Relaxed point defects in Mg2GeO4 (Fd-3m)

Each is one defect in a periodic cell, named by the atoms that it adds and removes. Nearby atoms may have rearranged, and its site needn't be the most stable one. Unless it was free, the lattice is the bulk crystal's, which may come from another functional.

One interstitial O atom (Ge26Mg52O105, charge -1, atomic moments summing to 0.9 μB), relaxed in r2SCAN:
183
Lattice="12.3713 0 -4.1238 4.1238 -12.3713 0 0 4.1238 -12.3713" pbc="T T T"
Ge 13.406 -7.224 -15.463
O 12.366 -8.26 -14.432
O 10.305 -6.185 -14.439
O 14.437 -6.187 -14.43
O 12.387 -4.123 -14.425
Mg 14.444 -4.128 -14.414
O 10.316 -2.06 -14.426
Mg 12.374 -2.072 -14.428
O 8.257 -0.002 -14.437
Mg 10.31 -0.008 -14.434
O 12.363 -0.018 -14.436
O 10.3 2.043 -14.447
Mg 8.248 2.057 -14.436
Ge 11.346 -5.161 -13.398
Ge 7.218 -1.039 -13.401
Ge 11.344 3.085 -13.414
O 6.18 -8.254 -12.372
O 10.327 -8.252 -12.379
Mg 12.383 -8.254 -12.377
O 14.426 -8.259 -12.378
O 4.13 -6.204 -12.352
Mg 6.191 -6.195 -12.359
O 8.25 -6.185 -12.377
O 12.386 -6.198 -12.368
Mg 14.457 -6.202 -12.368
O 6.197 -4.133 -12.356
Mg 8.256 -4.132 -12.361
O 10.312 -4.125 -12.359
O 14.436 -4.135 -12.372
Mg 2.068 -2.069 -12.362
O 4.123 -2.06 -12.364
O 8.255 -2.072 -12.36
Mg 10.311 -2.071 -12.37
O 12.366 -2.063 -12.375
O 2.07 -0.018 -12.385
Mg 4.127 -0.001 -12.373
O 6.185 0.005 -12.368
O 10.313 -0.019 -12.38
Mg 12.371 -0.008 -12.373
O 12.363 2.035 -12.381
O 4.136 2.057 -12.373
Mg 6.192 2.061 -12.376
O 8.246 2.057 -12.38
Ge 1.029 1.015 -11.353
Ge 9.287 -7.221 -11.341
Ge 5.155 -3.098 -11.325
Ge 13.412 -3.091 -11.335
Ge 9.282 1.021 -11.344
O 4.112 -8.265 -10.351
Mg 6.184 -8.265 -10.34
O 8.254 -8.256 -10.309
Mg 14.455 -8.252 -10.315
O 12.4 -8.246 -10.328
Mg 4.131 -6.208 -10.297
O 6.194 -6.189 -10.322
O 10.328 -6.183 -10.308
Mg 12.394 -6.188 -10.311
O 14.448 -6.187 -10.312
O 4.125 -4.137 -10.292
O 8.263 -4.128 -10.305
Mg 10.319 -4.13 -10.305
O 12.372 -4.131 -10.3
O 2.058 -2.07 -10.313
O 6.197 -2.054 -10.306
Mg 8.249 -2.069 -10.304
O 10.304 -2.076 -10.312
O 4.134 -0.003 -10.329
Mg 6.189 0.001 -10.312
O 8.246 -0.014 -10.305
O 12.367 0.005 -10.318
O 2.072 2.043 -10.332
Mg 4.13 2.058 -10.319
O 6.197 2.052 -10.328
O 10.312 2.053 -10.307
Ge 11.367 -9.288 -9.295
Ge 7.213 -5.159 -9.269
Ge 3.095 -1.026 -9.282
Ge 11.344 -1.036 -9.281
O 6.134 -8.297 -8.385
O 12.397 -10.324 -8.25
Mg 14.443 -10.323 -8.252
O 14.441 -8.27 -8.252
O 10.34 -8.25 -8.268
O 4.118 -6.228 -8.288
Mg 10.315 -6.207 -8.262
O 12.38 -6.19 -8.25
Mg 6.176 -2.048 -8.257
O 6.194 -0.003 -8.262
O 4.122 2.03 -8.3
Mg 2.052 2.064 -8.263
Mg 8.222 -8.28 -8.218
O 8.248 -6.199 -8.225
Mg 4.137 -4.166 -8.213
O 6.192 -4.096 -8.246
O 10.316 -4.144 -8.246
Mg 12.384 -4.134 -8.247
O 4.127 -2.063 -8.25
O 8.243 -2.066 -8.246
O 12.374 -2.076 -8.242
O 2.051 0.002 -8.25
Mg 8.246 -0.005 -8.245
O 10.303 -0.009 -8.242
Ge 5.195 -7.261 -7.191
Ge 13.434 -7.215 -7.22
Ge 9.275 -3.108 -7.214
Ge 5.169 1.057 -7.22
O 10.416 -10.377 -6.188
Mg 4.129 -10.304 -6.189
O 6.167 -10.303 -6.201
Mg 12.415 -10.335 -6.178
O 14.446 -10.333 -6.183
O 8.567 -8.605 -6.235
O 4.094 -8.287 -6.177
Mg 10.441 -8.272 -6.214
O 12.43 -8.27 -6.167
O 6.794 -7.484 -6.159
Mg 8.315 -6.216 -6.175
O 10.34 -6.211 -6.197
O 14.437 -6.179 -6.16
O 8.229 -4.15 -6.178
O 12.383 -4.127 -6.19
O 4.033 -3.987 -6.178
Mg 6.172 -4.005 -6.156
O 10.317 -2.078 -6.181
Mg 12.377 -2.073 -6.191
O 2.04 -2.016 -6.182
Mg 4.101 -2 -6.194
O 6.174 -2.014 -6.195
Mg 2.058 0.039 -6.182
O 4.119 0.026 -6.184
O 8.283 -0.014 -6.191
Mg 10.322 -0.019 -6.191
O 12.368 -0.02 -6.18
O 5.599 -5.835 -6.119
Ge 7.182 -9.179 -5.196
Ge 3.126 -5.149 -5.156
Ge 15.464 -9.29 -5.134
Ge 11.356 -5.163 -5.15
Ge 7.222 -1.006 -5.145
Mg 6.142 -6.231 -4.171
O 4.106 -10.325 -4.12
O 8.213 -10.284 -4.11
Mg 10.277 -10.292 -4.145
O 12.368 -10.313 -4.123
Mg 4.125 -8.264 -4.108
Mg 12.389 -8.261 -4.104
O 14.433 -8.251 -4.095
O 10.352 -8.243 -4.116
O 8.243 -6.207 -4.138
O 12.386 -6.198 -4.112
O 2.06 -4.118 -4.116
O 6.187 -4.108 -4.107
Mg 8.232 -4.145 -4.114
O 10.299 -4.135 -4.125
Mg 2.066 -2.062 -4.13
O 8.246 -2.074 -4.124
Mg 10.305 -2.074 -4.127
O 12.36 -2.075 -4.141
O 4.121 -2.025 -4.117
O 2.058 -0.006 -4.123
Mg 4.109 0.044 -4.127
O 6.179 0.018 -4.111
O 10.309 -0.017 -4.135
Mg 12.368 -0.011 -4.132
O 6.137 -8.31 -3.967
O 4.066 -6.199 -4.046
Ge 5.158 -11.336 -3.084
Ge 9.286 -7.232 -3.089
Ge 5.149 -3.072 -3.084
Mg 10.309 -12.362 -2.063
Mg 8.234 -10.297 -2.077
O 6.181 -6.189 -2.064
Mg 2.071 -4.13 -2.07
O 2.06 -2.073 -2.068
O 4.131 0.012 -2.065
O 6.179 -10.326 -2.015
Mg 6.177 -8.252 -2.019
O 4.113 -8.245 -2.034
O 8.255 -8.245 -2.033
Mg 4.127 -6.186 -2.043
O 4.122 -4.117 -2.047
O 6.195 -2.045 -2.049
Ge 3.098 -1.032 -1.038

One interstitial Mg atom (Ge12Mg25O48), loosely relaxed in r2SCAN:
85
Lattice="8.2476 -4.1238 4.1238 8.2476 4.1238 -4.1238 4.1238 8.2476 4.1238" pbc="T T T"
O 8.285 4.163 -2.073
O 10.329 6.215 -2.077
Mg 12.407 2.109 -2.011
O 10.468 2.241 -2.01
Mg 10.345 4.182 -2.013
Ge 7.26 3.088 -1.063
Ge 11.38 7.243 -1.036
O 12.348 10.425 -0.123
O 14.427 0.027 -0.01
Mg 16.463 0.02 -0.013
O 8.258 2.01 -0.029
O 4.115 2.075 -0.049
Mg 10.322 2.079 -0.048
O 12.389 2.091 0.022
Mg 4.142 4.125 -0.016
O 6.208 4.134 -0.037
O 10.335 4.15 0.009
Mg 12.377 4.136 0.005
O 14.429 4.141 0.014
O 8.239 6.231 -0.019
O 10.343 8.269 -0.001
Mg 10.383 10.327 -0.022
O 12.385 6.221 0.052
Mg 8.156 -0.08 0.161
Ge 5.123 1.062 1.04
Ge 13.421 1.061 1.037
Ge 9.245 5.141 0.996
Ge 13.178 8.735 1.498
O 8.314 8.412 1.892
Mg 12.416 -1.961 1.998
Mg 10.323 0.005 2.048
O 6.211 2.049 2.034
O 10.305 2.043 2.039
Mg 8.255 2.054 2.043
O 4.162 4.129 2.018
Mg 6.223 4.072 1.995
O 8.249 4.072 2
O 16.495 4.12 2.027
O 14.397 6.212 2.049
O 16.512 8.285 2.019
O 10.341 10.306 2.035
O 6.18 -2.058 2.066
O 10.35 -2.06 2.06
O 8.264 -0.002 2.107
O 12.372 0.029 2.063
O 4.125 0.06 2.111
O 14.467 2.087 2.066
Mg 16.511 2.072 2.055
O 12.388 4.072 2.06
Mg 14.446 4.135 2.052
Mg 12.269 6.013 2.149
O 6.248 6.241 2.092
O 10.192 6.151 2.095
Mg 10.227 8.233 2.076
O 12.003 7.858 2.447
Ge 7.384 7.387 2.913
Ge 7.208 -1.033 3.12
Ge 11.331 3.059 3.091
Ge 15.474 7.252 3.057
O 6.347 4.068 3.934
Mg 16.54 4.183 4.018
O 8.272 -2.068 4.127
Mg 10.326 -2.05 4.107
O 10.343 -0.01 4.095
O 8.267 2.036 4.09
Mg 6.205 2.095 4.095
O 12.396 2.053 4.125
Mg 14.449 2.074 4.105
Mg 8.287 4.071 4.071
O 10.306 4.117 4.116
O 14.473 4.123 4.115
O 8.175 6.236 4.071
Mg 10.281 6.179 4.131
O 16.529 6.227 4.077
O 6.249 8.21 4.064
O 14.401 8.253 4.103
O 12.336 6.109 4.198
O 10.195 8.212 4.155
Mg 6.03 6.049 4.281
Ge 9.298 1.021 5.12
Ge 13.427 5.13 5.175
O 10.305 2.067 6.153
Mg 12.342 2.071 6.16
Mg 10.312 4.124 6.181
O 12.373 4.116 6.189

Mg in place of one Ge atom (Ge11Mg25O48, atomic moments summing to 1.7 μB), relaxed in r2SCAN:
84
Lattice="8.2476 -4.1238 4.1238 8.2476 4.1238 -4.1238 4.1238 8.2476 4.1238" pbc="T T T"
O 10.227 6.1 -2.166
O 8.234 4.092 -2.089
Mg 10.279 4.112 -2.068
Mg 8.24 6.153 -2.08
O 6.166 2.063 -2.049
Ge 7.216 3.083 -1.026
Mg 11.365 7.208 -1.031
O 6.18 0.002 0.007
Mg 8.241 0.004 0.001
O 10.295 0.018 0.002
O 4.116 2.094 0.021
O 8.251 2.053 0.013
Mg 10.306 2.064 0
O 12.365 2.064 -0.011
O 6.199 4.139 -0.008
O 10.315 4.115 -0.008
Mg 12.384 4.115 0.015
O 14.456 4.11 0.014
O 8.252 6.196 -0.012
Mg 14.448 6.17 0.027
Mg 8.241 8.263 0.032
O 12.366 10.29 -0.032
O 12.461 6.077 0.103
O 10.23 8.347 0.08
Ge 5.151 1.039 1.049
Ge 13.407 1.035 1.025
Ge 9.287 5.159 1.024
Ge 13.4 9.259 1.024
O 8.252 0.008 2.048
O 4.241 4.213 1.972
O 6.201 6.196 2.045
O 10.313 -2.048 2.063
Mg 12.367 -2.046 2.066
O 4.101 0 2.066
Mg 10.308 0.008 2.057
O 12.365 0.005 2.06
O 6.191 2.067 2.084
Mg 8.253 2.062 2.069
O 10.299 2.06 2.053
O 14.445 2.065 2.062
Mg 6.21 4.138 2.05
O 8.255 4.121 2.067
O 12.385 4.118 2.069
Mg 14.44 4.119 2.069
O 16.527 4.103 2.082
O 10.322 6.193 2.064
Mg 12.395 6.172 2.07
O 14.463 6.172 2.083
O 12.35 8.243 2.063
O 8.237 8.275 2.093
Mg 10.282 8.255 2.072
O 16.502 8.263 2.056
O 14.427 10.302 2.061
Mg 16.487 10.309 2.059
Ge 7.218 -1.036 3.075
Ge 11.333 3.1 3.086
Ge 7.217 7.214 3.102
Ge 15.47 7.235 3.102
O 8.235 -2.08 4.103
Mg 10.29 -2.062 4.112
O 10.322 0.001 4.108
Mg 12.385 0.043 4.105
O 8.254 2.063 4.125
O 12.387 2.083 4.103
Mg 14.441 2.068 4.117
O 6.197 4.11 4.119
Mg 8.254 4.12 4.126
O 10.3 4.134 4.126
O 14.446 4.123 4.122
O 8.256 6.176 4.132
Mg 10.309 6.187 4.12
O 12.366 6.197 4.121
O 16.487 6.204 4.144
Mg 18.541 6.195 4.126
O 6.166 8.236 4.123
O 18.56 8.246 4.11
Ge 9.3 1.03 5.156
Ge 13.407 5.16 5.15
Mg 12.386 2.081 6.144
O 10.323 2.077 6.186
Mg 10.309 4.129 6.179
O 12.365 4.126 6.181
O 10.293 6.186 6.167
Mg 12.367 4.12 8.232

Mg in place of one Ge atom (Ge11Mg25O48, charge +2, atomic moments summing to 3.4 μB), relaxed in r2SCAN:
84
Lattice="8.2476 -4.1238 4.1238 8.2476 4.1238 -4.1238 4.1238 8.2476 4.1238" pbc="T T T"
O 10.267 6.084 -2.164
Mg 12.357 2.052 -2.053
O 8.233 4.102 -2.093
Mg 10.248 4.051 -2.061
Ge 7.224 3.074 -1.042
Mg 11.361 7.23 -1.04
O 6.173 0.001 0.031
Mg 8.236 -0.012 0.014
O 8.247 2.032 -0.006
Mg 10.303 2.044 0.005
O 12.35 2.049 -0.015
O 4.09 2.085 0.031
O 10.334 4.111 -0.013
O 14.447 4.117 0.023
O 6.228 4.153 -0.028
O 8.328 6.231 -0.044
O 12.329 10.288 -0.019
Mg 12.387 4.044 0.076
O 12.502 6.11 0.064
O 10.262 8.354 0.101
Ge 13.397 1.035 1.021
Ge 5.151 1.057 1.048
Ge 9.32 5.156 1.025
Ge 13.389 9.266 1
O 12.368 -0.009 2.047
Mg 16.426 2.009 2.011
Mg 6.277 4.164 1.989
O 4.199 4.259 1.965
O 6.215 6.199 2.033
O 12.327 8.179 1.98
O 16.488 8.249 2.035
O 6.15 -2.044 2.055
O 10.315 -2.043 2.056
Mg 12.357 -2.05 2.059
O 8.258 0.018 2.07
Mg 10.317 0.006 2.051
O 4.079 0.077 2.128
O 10.306 2.048 2.058
O 6.176 2.106 2.078
Mg 8.268 2.063 2.061
O 14.429 2.072 2.063
O 8.28 4.124 2.055
O 12.384 4.101 2.085
Mg 14.441 4.115 2.072
O 16.585 4.081 2.109
Mg 12.393 6.109 2.142
O 10.339 6.196 2.066
O 14.449 6.165 2.065
Mg 10.246 8.244 2.133
O 8.229 8.273 2.086
O 10.284 10.293 2.075
O 14.418 10.275 2.056
Ge 7.211 -1.03 3.078
Ge 11.329 3.082 3.105
Ge 7.215 7.219 3.107
Ge 15.456 7.235 3.092
Mg 12.442 0.027 4.048
O 8.239 -2.065 4.111
Mg 10.267 -2.073 4.06
Mg 6.261 2.035 4.147
O 8.276 2.059 4.126
O 12.388 2.062 4.121
Mg 14.436 2.082 4.107
O 6.151 4.11 4.053
Mg 8.263 4.125 4.113
O 10.304 4.131 4.133
O 14.428 4.126 4.117
O 8.246 6.188 4.147
Mg 10.304 6.18 4.139
O 12.353 6.2 4.137
O 16.48 6.202 4.132
Mg 18.507 6.256 4.132
O 6.16 8.233 4.136
O 14.398 8.253 4.112
O 18.56 8.262 4.107
O 10.373 -0.009 4.158
Mg 16.424 4.177 4.18
Ge 9.321 1.042 5.166
Ge 13.398 5.167 5.156
O 10.344 2.072 6.204
Mg 12.407 2.137 6.158
Mg 10.306 4.144 6.18
O 12.363 4.142 6.194
Mg 12.356 4.13 8.233

One Ge vacancy (Ge11Mg24O48, charge -2, atomic moments summing to 1.7 μB), loosely relaxed in r2SCAN:
83
Lattice="8.2476 -4.1238 4.1238 8.2476 4.1238 -4.1238 4.1238 8.2476 4.1238" pbc="T T T"
O 10.118 6.035 -2.263
O 8.24 4.112 -2.089
Mg 10.311 4.125 -2.065
O 6.145 2.08 -2.042
O 10.503 2.214 -1.867
Ge 7.226 3.068 -1.045
O 12.272 10.209 -0.101
O 6.177 0.003 0.002
O 10.312 0.017 0.012
O 14.422 0.005 -0.003
O 4.104 2.069 -0.012
O 8.271 2.057 0.005
O 12.395 2.114 0.029
O 6.198 4.123 -0.008
O 10.335 4.138 0.007
O 14.448 4.12 -0.004
Mg 12.364 4.265 -0.013
Mg 6.195 6.183 0
O 8.245 6.194 -0.023
Mg 8.373 8.233 -0.019
Ge 12.373 8.249 -0.004
Mg 12.381 12.232 0.006
Mg 10.329 2.074 0.062
Mg 4.109 4.1 0.126
O 12.474 6.288 0.094
O 10.404 8.332 0.086
Ge 13.395 1.032 1.049
Ge 5.148 1.058 1.038
Ge 9.291 5.182 1.023
O 8.261 -0.004 2.021
O 6.23 2.046 2.035
Mg 16.437 2.052 2.04
Mg 6.206 4.123 2.043
O 8.256 4.122 2.05
O 6.21 6.199 2.016
O 12.279 8.166 1.963
Mg 4.185 -2.051 2.078
Mg 12.374 -2.057 2.06
O 4.134 0.014 2.083
Mg 10.311 0.001 2.059
O 12.361 0.006 2.097
Mg 8.248 2.059 2.057
O 10.3 2.054 2.079
O 14.425 2.074 2.081
O 12.376 4.13 2.073
Mg 14.438 4.128 2.065
O 16.488 4.104 2.061
O 10.288 6.175 2.101
Mg 12.374 6.183 2.07
O 14.461 6.153 2.085
O 8.242 8.251 2.067
Mg 10.292 8.251 2.075
O 16.505 8.269 2.056
O 4.219 4.207 2.154
Ge 7.227 -1.03 3.068
Ge 11.329 3.104 3.107
Ge 7.207 7.192 3.095
Ge 15.455 7.234 3.076
O 6.095 4.041 4.031
Mg 12.389 8.273 3.991
O 8.226 -2.112 4.088
Mg 10.292 -2.073 4.055
O 10.31 -0.015 4.105
O 8.25 2.048 4.113
Mg 6.205 2.053 4.121
O 12.373 2.061 4.123
Mg 8.126 4.14 4.136
O 10.276 4.133 4.126
O 14.47 4.116 4.115
O 8.253 6.18 4.14
Mg 10.304 6.19 4.117
O 12.373 6.189 4.118
O 16.495 6.202 4.127
Mg 18.541 6.196 4.12
O 6.163 8.235 4.111
Ge 13.417 5.145 5.134
Ge 9.291 1.015 5.164
O 10.284 2.096 6.156
Mg 12.372 2.066 6.171
Mg 10.308 4.121 6.176
O 12.37 4.119 6.168
O 10.321 6.175 6.16
O 14.446 6.195 6.162

One Ge vacancy (Ge11Mg24O48, atomic moments summing to 1.7 μB), loosely relaxed in r2SCAN:
83
Lattice="8.2476 -4.1238 4.1238 8.2476 4.1238 -4.1238 4.1238 8.2476 4.1238" pbc="T T T"
Mg 10.276 3.907 -2.11
O 8.278 4.143 -2.102
Ge 7.233 3.082 -1.047
O 10.964 7.442 -0.789
O 10.276 4.118 -0.092
O 8.258 6.188 -0.083
O 2.051 0.024 0.013
O 6.161 0 0.018
O 4.052 2.04 -0.004
O 8.261 2.04 -0.019
Mg 10.3 2.034 -0.014
O 12.339 2.064 -0.029
Mg 4.103 4.107 0.023
O 6.202 4.122 -0.042
Mg 12.34 4.146 -0.022
O 14.445 4.081 -0.006
O 10.266 8.288 0.049
O 12.358 10.313 -0.004
O 12.498 6.057 0.124
Ge 13.355 1.021 1.01
Ge 9.286 5.161 0.986
Ge 13.365 9.194 0.976
Ge 5.117 1.049 1.058
O 4.259 4.254 1.931
O 4.042 -0.006 2.042
O 8.268 -0.024 2.04
Mg 10.308 0 2.04
O 6.216 2.041 2.046
O 10.287 2.041 2.036
Mg 16.306 2.026 2.024
O 8.253 4.118 2.032
Mg 14.393 4.127 2.036
O 6.216 6.219 2.046
Mg 12.355 6.174 2.031
O 8.257 8.267 2.044
O 14.421 10.21 2.04
O 10.312 10.302 2.04
O 12.347 -0.024 2.06
Mg 8.243 2.05 2.05
O 14.361 2.062 2.058
O 16.514 4.04 2.06
Mg 6.171 4.108 2.059
O 12.345 4.106 2.05
Mg 4.121 6.158 2.05
O 10.276 6.194 2.057
O 14.461 6.158 2.079
Mg 10.302 8.242 2.111
O 12.334 8.224 2.068
O 16.516 8.242 2.053
Ge 7.228 -1.047 3.078
Ge 11.315 3.084 3.078
Ge 7.237 7.222 3.09
Ge 15.478 7.208 3.086
Mg 10.285 -2.1 3.925
O 8.282 -2.097 4.137
O 10.287 -0.088 4.118
O 8.26 2.028 4.117
Mg 14.394 2.044 4.127
Mg 6.17 2.053 4.109
O 12.348 2.059 4.103
O 6.227 4.098 4.106
Mg 8.248 4.104 4.108
O 10.287 4.125 4.119
O 14.42 4.094 4.085
Mg 16.442 4.115 4.109
O 8.25 6.182 4.135
Mg 10.295 6.177 4.111
O 12.341 6.18 4.091
O 16.521 6.165 4.122
Mg 18.561 6.217 4.108
Mg 12.366 8.231 4.112
O 14.432 8.236 4.121
O 18.557 8.256 4.114
Ge 13.376 5.13 5.1
Ge 9.295 0.988 5.162
O 14.439 6.173 6.099
O 10.297 2.055 6.19
Mg 10.306 4.104 6.161
O 12.363 4.113 6.176
Mg 8.251 6.157 6.18
O 10.312 6.164 6.176
Mg 16.513 6.189 6.164
Mg 12.365 4.1 8.216

One Ge vacancy (Ge11Mg24O48, charge +2), loosely relaxed in r2SCAN:
83
Lattice="8.2476 -4.1238 4.1238 8.2476 4.1238 -4.1238 4.1238 8.2476 4.1238" pbc="T T T"
Mg 8.244 4.101 -4.102
Mg 10.289 3.91 -2.078
O 8.287 4.147 -2.052
O 12.024 7.341 -1.146
Ge 7.228 3.083 -1.024
O 10.626 7.389 -0.983
O 10.376 4.17 -0.064
O 6.171 0.006 0.045
Mg 8.233 0 0.031
O 14.453 -0.011 0.016
Mg 10.302 2.008 0.001
O 12.341 1.976 -0.016
O 8.266 2.051 0.008
Mg 12.397 3.921 0.032
Mg 4.132 4.097 -0.011
O 6.196 4.118 0.007
O 14.406 4.135 0.022
Mg 6.167 6.175 0.023
O 8.265 6.19 -0.046
O 12.38 10.292 0.02
O 2.061 0.018 0.053
O 4.068 2.051 0.06
O 10.22 8.323 0.066
Ge 13.377 0.975 1.043
Ge 9.319 5.174 1
Ge 13.387 9.189 1.006
Ge 5.136 1.043 1.09
O 10.335 2.047 2.048
O 12.368 4.142 2.034
O 4.245 4.211 2.02
O 10.374 6.187 2.039
O 14.405 6.158 2.039
O 12.359 8.149 2.048
O 16.509 8.213 2.049
O 6.17 -2.066 2.101
O 4.066 0.037 2.141
O 8.263 0.003 2.093
Mg 10.317 -0.011 2.067
O 12.356 -0.049 2.086
Mg 16.314 2.034 2.055
O 6.186 2.061 2.136
Mg 8.288 2.06 2.065
O 14.358 2.061 2.076
Mg 6.28 4.132 2.062
O 8.306 4.123 2.053
Mg 14.419 4.113 2.079
O 16.488 4.068 2.075
Mg 4.144 6.226 2.092
O 6.204 6.19 2.076
Mg 10.313 8.228 2.112
O 8.256 8.252 2.077
O 14.433 10.205 2.066
Mg 16.493 10.249 2.067
Mg 8.267 10.295 2.068
O 10.321 10.29 2.063
Mg 12.395 6.142 2.257
Ge 7.223 -1.035 3.11
Ge 11.342 3.084 3.106
Ge 7.229 7.22 3.116
Ge 15.456 7.208 3.094
Mg 10.288 -2.103 3.965
O 8.354 2.038 4.131
O 12.368 2.044 4.148
O 6.209 4.039 4.115
Mg 8.295 4.114 4.122
O 10.336 4.142 4.139
O 14.403 4.103 4.115
Mg 16.426 4.135 4.146
O 16.489 6.174 4.125
Mg 18.555 6.216 4.122
O 14.406 8.218 4.132
O 8.27 -2.072 4.173
O 10.335 -0.098 4.172
Mg 6.403 2.018 4.163
O 8.255 6.179 4.152
Mg 10.296 6.195 4.16
O 12.341 6.195 4.198
Ge 9.338 0.976 5.204
Ge 13.392 5.132 5.175
O 10.347 2.045 6.217
Mg 10.315 4.107 6.196
O 12.372 4.122 6.235
O 14.457 6.176 6.15

One Ge vacancy (Ge11Mg24O48, charge +4), loosely relaxed in r2SCAN:
83
Lattice="8.2476 -4.1238 4.1238 8.2476 4.1238 -4.1238 4.1238 8.2476 4.1238" pbc="T T T"
Mg 10.287 3.905 -2.09
O 8.282 4.139 -2.06
Ge 7.234 3.082 -1.028
O 10.777 7.113 -0.444
O 10.38 4.176 -0.075
O 10.374 8.25 -0.054
Mg 0.01 0.002 0.006
O 2.073 0.016 0.033
Mg 8.245 -0.003 0.039
O 14.469 0.027 -0.006
O 8.261 2.046 0.008
Mg 10.311 2.008 -0.007
O 12.338 1.987 -0.038
Mg 12.406 3.923 0.026
O 6.195 4.124 0.012
O 14.424 4.134 0.023
O 8.295 6.207 -0.047
O 12.369 10.288 -0.02
O 6.183 -0.001 0.074
O 4.095 2.084 0.057
Ge 13.385 1.005 1.011
Ge 9.33 5.157 1
Ge 13.381 9.216 0.998
Ge 5.141 1.035 1.089
Mg 10.324 -0.009 2.045
O 12.365 -0.048 2.022
O 10.349 2.037 2.044
Mg 16.306 2.017 2.038
Mg 6.363 4.141 2.029
O 12.367 4.149 2.025
O 10.369 6.221 2.018
O 14.422 6.154 2.034
O 12.319 8.159 1.998
O 16.512 8.209 2.032
O 6.172 -2.057 2.093
O 8.277 0.006 2.1
O 4.061 0.054 2.136
Mg 8.311 2.048 2.068
O 6.171 2.086 2.133
O 14.356 2.069 2.074
O 16.575 4.049 2.108
O 4.113 4.113 2.144
O 8.334 4.111 2.057
Mg 14.419 4.112 2.07
O 6.189 6.166 2.062
O 8.264 8.247 2.058
O 14.432 10.201 2.053
O 10.316 10.289 2.054
Mg 16.496 10.254 2.056
Mg 10.283 8.269 2.223
Mg 12.408 6.144 2.254
O 3.699 2.986 2.534
Ge 7.23 -1.039 3.105
Ge 11.35 3.085 3.091
Ge 7.228 7.209 3.103
Ge 15.477 7.2 3.083
Mg 10.3 -2.104 3.949
Mg 12.421 0.016 3.981
O 8.374 2.039 4.132
O 12.372 2.035 4.147
Mg 14.414 2.062 4.129
O 6.141 4.028 4.067
Mg 8.314 4.108 4.119
O 10.35 4.14 4.131
O 14.385 4.106 4.107
O 16.532 6.146 4.104
O 8.258 6.168 4.13
Mg 18.562 6.305 4.137
O 14.414 8.21 4.105
O 8.292 -2.059 4.17
O 10.395 -0.091 4.208
Mg 6.426 2.002 4.165
Mg 16.359 4.139 4.155
Mg 10.309 6.188 4.169
O 12.343 6.213 4.188
Ge 9.359 0.995 5.199
Ge 13.393 5.16 5.162
O 14.472 6.191 6.133
O 10.376 2.04 6.231
Mg 12.401 2.19 6.178
Mg 10.323 4.132 6.186
O 12.377 4.16 6.226
Mg 16.506 6.179 6.162

One Ge vacancy (Ge11Mg24O48, charge -1, atomic moments summing to 2.5 μB), loosely relaxed in r2SCAN:
83
Lattice="8.2476 -4.1238 4.1238 8.2476 4.1238 -4.1238 4.1238 8.2476 4.1238" pbc="T T T"
O 10.118 6.038 -2.265
O 6.145 2.071 -2.051
O 8.242 4.108 -2.094
Mg 10.311 4.124 -2.065
O 10.504 2.211 -1.865
Ge 7.226 3.068 -1.05
O 12.263 10.188 -0.095
O 6.178 0.001 0.009
O 10.303 0.016 0.005
O 14.421 0.014 -0.008
O 4.106 2.071 -0.005
O 8.268 2.055 -0.002
O 12.388 2.106 0.021
O 6.197 4.125 -0.015
O 10.343 4.148 0.005
O 14.449 4.112 0.001
Mg 12.375 4.229 -0.008
Mg 6.194 6.188 -0.003
O 8.257 6.206 -0.021
Mg 8.332 8.247 -0.008
Ge 12.373 8.248 -0.004
Mg 12.371 12.268 0.002
Mg 10.327 2.076 0.071
Mg 4.113 4.102 0.108
O 12.483 6.309 0.088
O 10.427 8.348 0.093
Ge 13.393 1.037 1.049
Ge 5.148 1.058 1.044
Ge 9.292 5.179 1.022
O 12.278 8.169 1.935
O 8.261 -0.004 2.026
O 6.23 2.054 2.044
Mg 16.43 2.055 2.041
Mg 6.229 4.126 2.014
O 6.208 6.192 2.022
O 16.494 8.263 2.042
Mg 4.192 -2.053 2.076
Mg 12.367 -2.051 2.063
O 4.133 0.017 2.087
Mg 10.311 0.001 2.059
O 12.361 0.006 2.092
Mg 8.255 2.052 2.054
O 10.302 2.053 2.078
O 14.425 2.075 2.081
O 8.261 4.119 2.05
O 12.377 4.129 2.067
Mg 14.439 4.125 2.07
O 16.499 4.11 2.076
O 10.29 6.182 2.095
Mg 12.366 6.166 2.086
O 14.449 6.157 2.074
Mg 10.269 8.247 2.103
O 8.237 8.255 2.067
O 4.22 4.205 2.181
Ge 7.229 -1.036 3.069
Ge 11.334 3.1 3.102
Ge 7.206 7.195 3.095
Ge 15.447 7.236 3.074
Mg 10.295 -2.074 4.047
O 6.071 4.025 4.024
Mg 12.385 8.271 4.009
O 8.233 -2.105 4.096
O 10.319 -0.015 4.112
Mg 6.239 2.016 4.121
O 8.262 2.049 4.114
O 12.376 2.056 4.123
Mg 8.166 4.126 4.126
O 10.287 4.131 4.124
O 14.458 4.118 4.117
O 8.241 6.167 4.138
Mg 10.304 6.186 4.12
O 12.37 6.193 4.118
O 16.484 6.201 4.127
Mg 18.507 6.234 4.12
O 6.155 8.226 4.113
Ge 13.411 5.15 5.139
Ge 9.298 1.013 5.167
O 10.297 2.092 6.167
Mg 12.38 2.084 6.155
Mg 10.307 4.124 6.17
O 12.368 4.121 6.174
O 10.321 6.174 6.16
O 14.443 6.196 6.163
